Relaxed structures: I41/amd Mo2N(001) on P42/mnm GeO2(100)

2 cells of Mo2N(001) on 3 of GeO2(100), with [100] along [010]; the film is strained by +3.4% and +1.4% in the plane and −1.7% along its normal. The learned potential PET-MAD placed the film on the substrate, for up to three pairs of terminations. DFT then relaxed up to 6 Å on each side of the interface, with the rest of the substrate held and the rest of the film rigid, and the same atoms of each slab alone.

The interface (24 Ge, 24 Mo, 12 N and 48 O atoms), relaxed in r2SCAN+rVV10:
108
Lattice="0 4.3996 0 -8.6258 0 0 0 0 43.2" pbc="T T F"
O -5.751 1.603 7.032
O -2.876 1.603 7.032
O -0.001 1.603 7.032
Ge -7.189 2.125 8.004
Ge -4.314 2.125 8.004
Ge -1.438 2.125 8.004
O -5.75 3.203 8.775
O -2.875 3.203 8.775
O 0 3.203 8.775
O -7.188 0.923 9.389
O -4.313 0.923 9.389
O -1.438 0.923 9.389
Ge -5.75 0.002 10.203
Ge -2.875 0.002 10.203
Ge 0 0.002 10.203
O -7.188 3.545 11.047
O -4.312 3.545 11.047
O -1.437 3.545 11.047
O -5.751 1.345 11.555
O -2.875 1.345 11.555
O 0 1.345 11.555
Ge -7.188 2.2 12.406
Ge -4.313 2.2 12.406
Ge -1.438 2.2 12.406
O -5.751 3.055 13.261
O -2.875 3.055 13.261
O 0 3.055 13.261
O -7.188 0.856 13.75
O -4.313 0.856 13.75
O -1.438 0.856 13.75
Ge -5.751 0 14.605
Ge -2.875 0 14.605
Ge 0 0 14.605
O -7.188 3.544 15.461
O -4.313 3.544 15.461
O -1.438 3.544 15.461
O -5.751 1.344 15.95
O -2.875 1.344 15.95
O 0 1.344 15.95
Ge -7.188 2.2 16.805
Ge -4.313 2.2 16.805
Ge -1.438 2.2 16.805
O -5.751 3.055 17.661
O -2.875 3.055 17.661
O 0 3.055 17.661
O -7.188 0.856 18.149
O -4.313 0.856 18.149
O -1.438 0.856 18.149
Ge -5.751 0 19.005
Ge -2.875 0 19.005
Ge 0 0 19.005
O -7.188 3.543 19.817
O -4.301 3.545 19.876
O -1.449 3.547 19.878
O -5.716 1.343 20.325
O -0.036 1.34 20.327
O -2.878 1.335 20.429
Ge -7.189 2.175 21.077
Ge -4.29 2.214 21.276
Ge -1.464 2.212 21.276
O -8.567 3.087 21.968
O -5.813 3.086 21.971
O -2.875 3.102 22.174
O -7.189 0.918 22.432
O -4.384 0.945 22.683
O -1.369 0.941 22.68
Ge -8.602 4.366 23.249
Ge -5.775 4.367 23.249
Ge -2.878 4.38 23.789
O -4.687 3.349 24.262
O -1.065 3.35 24.262
O -7.189 4.243 24.459
N -5.033 0.927 26.208
N -0.717 0.927 26.208
Mo -4.902 3.127 26.268
Mo -0.849 3.128 26.268
Mo -2.875 0.753 26.45
Mo -7.188 0.669 26.456
Mo -7.189 2.989 28.016
Mo -2.876 2.971 28.057
Mo -5.035 0.865 28.274
Mo -0.715 0.865 28.274
N -5.046 2.982 28.326
N -0.704 2.982 28.325
Mo -7.187 0.812 30.047
Mo -2.874 0.801 30.034
N -7.188 3.039 30.134
N -2.875 3.024 30.154
Mo -5.037 3.101 30.339
Mo -0.715 3.101 30.339
Mo -5.032 0.898 31.921
Mo -0.719 0.898 31.921
N -7.191 0.713 32.106
N -2.878 0.713 32.106
Mo -7.189 2.982 32.214
Mo -2.876 2.982 32.214
N -5.036 0.71 33.964
N -0.723 0.71 33.964
Mo -5.032 3.009 34.03
Mo -0.719 3.009 34.03
Mo -7.188 0.853 34.19
Mo -2.875 0.853 34.19
Mo -7.187 2.951 35.822
Mo -2.874 2.951 35.822
Mo -5.034 0.969 35.919
Mo -0.721 0.969 35.919
N -5.03 3.121 36.171
N -0.717 3.121 36.171

The strained slab of I41/amd Mo2N(001) alone (24 Mo and 12 N atoms), relaxed in r2SCAN+rVV10:
36
Lattice="0 4.3996 0 -8.6258 0 0 0 0 24" pbc="T T F"
N -5.038 0.683 6.955
N -0.725 0.683 6.955
Mo -5.024 2.899 7.208
Mo -0.711 2.899 7.208
Mo -7.192 0.568 7.34
Mo -2.879 0.568 7.34
Mo -7.19 2.766 8.93
Mo -2.877 2.766 8.93
Mo -5.037 0.627 9.092
Mo -0.724 0.627 9.092
N -5.035 2.7 9.17
N -0.722 2.7 9.17
Mo -7.188 0.582 10.904
Mo -2.875 0.582 10.904
N -7.19 2.795 11.025
N -2.877 2.795 11.025
Mo -5.035 2.906 11.219
Mo -0.722 2.906 11.219
Mo -5.035 0.69 12.785
Mo -0.722 0.69 12.785
N -7.194 0.505 12.97
N -2.881 0.505 12.97
Mo -7.192 2.775 13.078
Mo -2.879 2.775 13.078
N -5.039 0.503 14.828
N -0.726 0.503 14.828
Mo -5.035 2.802 14.894
Mo -0.722 2.802 14.894
Mo -7.191 0.645 15.054
Mo -2.878 0.645 15.054
Mo -7.19 2.744 16.686
Mo -2.877 2.744 16.686
Mo -5.037 0.761 16.783
Mo -0.724 0.761 16.783
N -5.033 2.913 17.035
N -0.72 2.913 17.035
